Relaxed structures: Cs3NbAl2C3

In Cs3NbAl2C3, every C atom was replaced by B, Si or Ge. Each began in the structure of Cs3NbAl2C3, and the atoms and the lattice relaxed within its symmetry.

Cs3NbAl2B3 (P-62m), held on the lattice of Cs3NbAl2C3, relaxed in PBE (Quantum ESPRESSO):
{"group": "P-62m", "cell": {"a": 6.173, "c": 6.224}, "sites": [["Al", "2c", "1/3", "2/3", 0], ["B", "3f", 0, 0.6607, 0], ["Cs", "3g", 0, 0.3333, 0.5], ["Nb", "1a", 0, 0, 0]]}
